Relaxed structures: I4/mcm TlSe(110) on F-43m InP(110)

3 cells of TlSe(110) on 5 of InP(110), with [001] along [1-1-2]; the film is strained by +4.9% and −2.7% in the plane and −0.5% along its normal. The learned potential PET-MAD placed the film on the substrate, for up to three pairs of terminations. DFT then relaxed up to 6 Å on each side of the interface, with the rest of the substrate held and the rest of the film rigid, and the same atoms of each slab alone.

The interface (55 In, 55 P, 48 Se and 48 Tl atoms), relaxed in r2SCAN+rVV10:
206
Lattice="4.162 5.886 0 -12.4861 11.772 0 0 0 60.48" pbc="T T F"
P -2.083 4.235 7.897
P 2.079 4.235 7.897
P -10.407 10.121 7.897
P -6.245 10.121 7.897
P -2.083 10.121 7.897
In -4.165 5.468 8.558
In -0.003 5.468 8.558
In -8.327 11.354 8.558
In -4.165 11.354 8.558
In -8.327 17.24 8.558
In -2.079 2.93 10.118
In -6.241 8.816 10.118
In -2.078 8.816 10.118
In -10.403 14.702 10.118
In -6.24 14.702 10.118
P 0.002 1.466 10.218
P -4.16 7.352 10.218
P 0.002 7.352 10.218
P -8.322 13.238 10.218
P -4.16 13.238 10.218
P -2.08 4.383 12.252
P 2.082 4.383 12.252
In -4.16 5.865 12.312
In 0.002 5.865 12.312
P -10.404 10.269 12.252
P -6.242 10.269 12.252
P -2.08 10.269 12.252
In -8.322 11.752 12.312
In -4.16 11.752 12.312
In -8.322 17.637 12.312
P 0 1.472 14.358
In -2.081 2.943 14.358
In 2.081 2.943 14.358
P -4.162 7.357 14.358
P 0 7.357 14.358
In -6.243 8.829 14.358
In -2.081 8.829 14.358
P -8.324 13.243 14.358
P -4.162 13.244 14.358
In -6.243 14.715 14.358
In 0 0 16.439
P -2.081 4.415 16.439
P 2.081 4.415 16.439
In -4.162 5.886 16.439
In 0 5.886 16.439
P -10.405 10.3 16.439
P -6.243 10.3 16.439
P -2.081 10.3 16.439
In -8.324 11.772 16.439
In -4.162 11.772 16.439
P 0 1.472 18.52
In -2.081 2.943 18.52
In 2.081 2.943 18.52
P -4.162 7.357 18.52
P 0 7.357 18.52
In -6.243 8.829 18.52
In -2.081 8.829 18.52
P -8.324 13.243 18.52
P -4.162 13.244 18.52
In -6.243 14.715 18.52
In 0 0 20.601
P -2.081 4.415 20.601
P 2.081 4.415 20.601
In -4.162 5.886 20.601
In 0 5.886 20.601
P -10.405 10.3 20.601
P -6.243 10.3 20.601
P -2.081 10.3 20.601
In -8.324 11.772 20.601
In -4.162 11.772 20.601
P 0 1.472 22.682
In -2.081 2.943 22.682
In 2.081 2.943 22.682
P -4.162 7.357 22.682
P 0 7.357 22.682
In -6.243 8.829 22.682
In -2.081 8.829 22.682
P -8.324 13.243 22.682
P -4.162 13.244 22.682
In -6.243 14.715 22.682
In -4.173 11.763 24.739
In -8.332 17.625 24.722
P -2.071 4.396 24.792
P 2.074 4.382 24.782
In -4.15 5.876 24.754
In 0.005 5.882 24.755
P -10.4 10.29 24.769
P -6.239 10.267 24.797
P -2.083 10.301 24.76
In -8.309 11.766 24.766
P -0.01 1.437 26.792
P -4.153 7.342 26.846
P 0.02 7.4 26.807
P -4.163 13.283 26.8
In -2.077 8.846 26.857
P -8.315 13.215 26.868
In -10.404 14.691 26.893
In -6.268 14.747 26.89
In -2.049 2.987 26.951
In -6.227 8.851 26.959
In -4.184 11.481 28.558
In -4.053 5.624 28.747
In 0.013 5.739 28.706
In -8.328 17.383 28.698
In -8.28 11.542 28.806
P -2.059 10.213 29.031
P 2.037 4.287 29.059
P -10.397 10.156 29.094
P -1.984 4.226 29.191
P -6.202 10.113 29.179
Tl 0.542 2.209 30.348
Tl -2.85 7.887 30.474
Tl -5.47 13.585 30.538
Se 0.141 7.385 30.914
Se -6.441 7.301 31.007
Se -8.944 13.182 30.954
Se 3.9 5.514 32.77
Tl -10.047 11.63 32.842
Tl -2.622 2.836 32.94
Tl -0.659 5.803 32.924
Tl -3.213 11.613 32.95
Se 0.091 3.194 33.001
Se -3.312 5.397 32.987
Tl -5.555 8.798 33.059
Se -2.779 8.962 33.144
Se -5.951 11.415 33.078
Se -9.506 9.027 33.159
Tl -8.068 14.72 33.151
Se 0.579 7.165 34.906
Se -9.19 13.12 34.952
Se -6.405 7.186 35.061
Tl -0.195 1.144 35.756
Tl -0.915 10.014 35.782
Tl -7.751 10.152 35.835
Tl 1.81 4.17 35.86
Tl -3.076 7.076 35.877
Tl -5.614 13.017 35.908
Se -1.515 4.239 36.611
Se -4.289 10.125 36.611
Se -7.064 16.011 36.611
Se 1.677 2.398 38.631
Tl -2.589 2.803 38.633
Tl -0.44 5.674 38.634
Se -4.707 6.078 38.632
Se 2.23 6.078 38.632
Se -8.035 8.284 38.631
Se -1.098 8.284 38.631
Tl -5.364 8.689 38.633
Tl -10.152 11.56 38.634
Tl -3.215 11.56 38.634
Se -7.482 11.964 38.632
Tl -8.139 14.575 38.633
Se -1.515 4.238 40.655
Se -4.29 10.124 40.655
Se -7.065 16.01 40.655
Tl -0.13 1.293 41.43
Tl -2.905 7.179 41.43
Tl -5.679 13.065 41.43
Tl 1.952 4.237 41.49
Tl -7.76 10.123 41.49
Tl -0.823 10.123 41.49
Se -6.37 7.182 42.267
Se 0.566 7.182 42.267
Se -9.145 13.068 42.267
Tl -2.521 2.731 44.289
Se 0.149 3.135 44.288
Se -3.179 5.341 44.287
Se 3.758 5.342 44.287
Tl -0.508 5.746 44.288
Tl -5.296 8.617 44.289
Se -9.563 9.021 44.288
Se -2.626 9.021 44.288
Se -5.954 11.227 44.287
Tl -10.22 11.632 44.288
Tl -3.283 11.632 44.288
Tl -8.071 14.503 44.289
Se -6.371 7.181 46.31
Se 0.566 7.181 46.31
Se -9.146 13.067 46.31
Tl -0.129 1.294 47.145
Tl 1.951 4.236 47.086
Tl -2.904 7.18 47.145
Tl -7.76 10.122 47.086
Tl -0.824 10.122 47.086
Tl -5.679 13.066 47.145
Se -1.515 4.234 48.011
Se -4.29 10.12 48.011
Se -7.064 16.006 48.011
Se -4.803 5.961 49.97
Se 2.133 5.961 49.97
Se -7.931 8.394 49.962
Se -0.994 8.394 49.962
Se -7.578 11.847 49.97
Se -10.706 14.28 49.962
Tl -2.423 2.709 50.053
Tl -0.601 5.756 50.058
Tl -5.198 8.595 50.053
Tl -10.312 11.642 50.058
Tl -3.376 11.642 50.058
Tl -7.973 14.481 50.053
Se -1.512 4.231 52.055
Se -4.286 10.117 52.055
Se -7.061 16.003 52.055
Tl 1.949 4.216 52.533
Tl -7.762 10.102 52.533
Tl -0.825 10.102 52.533

The strained slab of I4/mcm TlSe(110) alone (48 Se and 48 Tl atoms), relaxed in r2SCAN+rVV10:
96
Lattice="4.162 5.886 0 -12.4861 11.772 0 0 0 35.84" pbc="T T F"
Tl -0.137 1.267 6.897
Tl -2.903 7.152 6.898
Tl -5.689 13.037 6.899
Se -6.363 7.163 7.371
Se 0.575 7.162 7.372
Se -9.139 13.052 7.373
Tl -2.663 2.787 9.377
Se 0.073 3.009 9.42
Se -3.088 5.429 9.428
Tl -0.351 5.651 9.377
Tl -5.434 8.67 9.376
Se -2.7 8.899 9.418
Se -5.867 11.311 9.425
Tl -10.065 11.539 9.375
Tl -3.132 11.541 9.375
Tl -8.214 14.561 9.379
Se -5.478 14.783 9.422
Se -8.64 17.203 9.426
Se -6.365 7.163 11.423
Se 0.572 7.164 11.424
Se -9.14 13.049 11.424
Tl -0.124 1.28 12.28
Tl 1.958 4.22 12.274
Tl -2.87 7.19 12.279
Tl -7.771 10.084 12.27
Tl -0.792 10.138 12.272
Tl -5.693 13.034 12.28
Se -1.509 4.226 13.07
Se -4.283 10.112 13.07
Se -7.058 15.998 13.07
Se 1.683 2.385 15.09
Tl -2.583 2.79 15.091
Tl -0.434 5.661 15.092
Se -4.701 6.065 15.091
Se 2.236 6.065 15.091
Se -8.029 8.271 15.09
Se -1.092 8.271 15.09
Tl -5.358 8.676 15.091
Tl -10.146 11.547 15.092
Tl -3.209 11.547 15.092
Se -7.476 11.951 15.091
Tl -8.133 14.562 15.091
Se -1.509 4.225 17.113
Se -4.284 10.111 17.113
Se -7.059 15.997 17.113
Tl -0.124 1.28 17.889
Tl 1.958 4.224 17.948
Tl -2.899 7.166 17.889
Tl -7.754 10.11 17.948
Tl -0.817 10.11 17.948
Tl -5.673 13.052 17.889
Se -6.364 7.169 18.726
Se 0.572 7.169 18.726
Se -9.139 13.055 18.726
Tl -2.515 2.718 20.748
Se 0.155 3.122 20.747
Se -3.173 5.328 20.746
Se 3.764 5.328 20.746
Tl -0.502 5.733 20.747
Tl -5.29 8.604 20.748
Se -2.62 9.008 20.747
Se -5.948 11.214 20.746
Tl -10.214 11.619 20.747
Tl -3.277 11.619 20.747
Tl -8.065 14.49 20.748
Se -5.395 14.894 20.747
Se -6.365 7.168 22.769
Se 0.572 7.168 22.769
Se -9.14 13.054 22.769
Tl 1.957 4.223 23.545
Tl -7.754 10.109 23.545
Tl -0.818 10.109 23.545
Tl -0.123 1.281 23.604
Tl -2.898 7.167 23.604
Tl -5.673 13.053 23.604
Se -1.509 4.221 24.47
Se -4.284 10.107 24.47
Se -7.058 15.993 24.47
Se -4.797 5.948 26.428
Se 2.139 5.948 26.428
Se -7.925 8.38 26.421
Se -0.988 8.38 26.421
Se -7.572 11.834 26.428
Se -10.7 14.267 26.421
Tl -2.417 2.696 26.512
Tl -0.595 5.743 26.517
Tl -5.192 8.582 26.512
Tl -10.306 11.629 26.517
Tl -3.37 11.629 26.517
Tl -7.966 14.468 26.512
Se -1.506 4.218 28.513
Se -4.28 10.104 28.513
Se -7.055 15.99 28.513
Tl 1.955 4.203 28.992
Tl -7.756 10.089 28.992
Tl -0.819 10.089 28.992
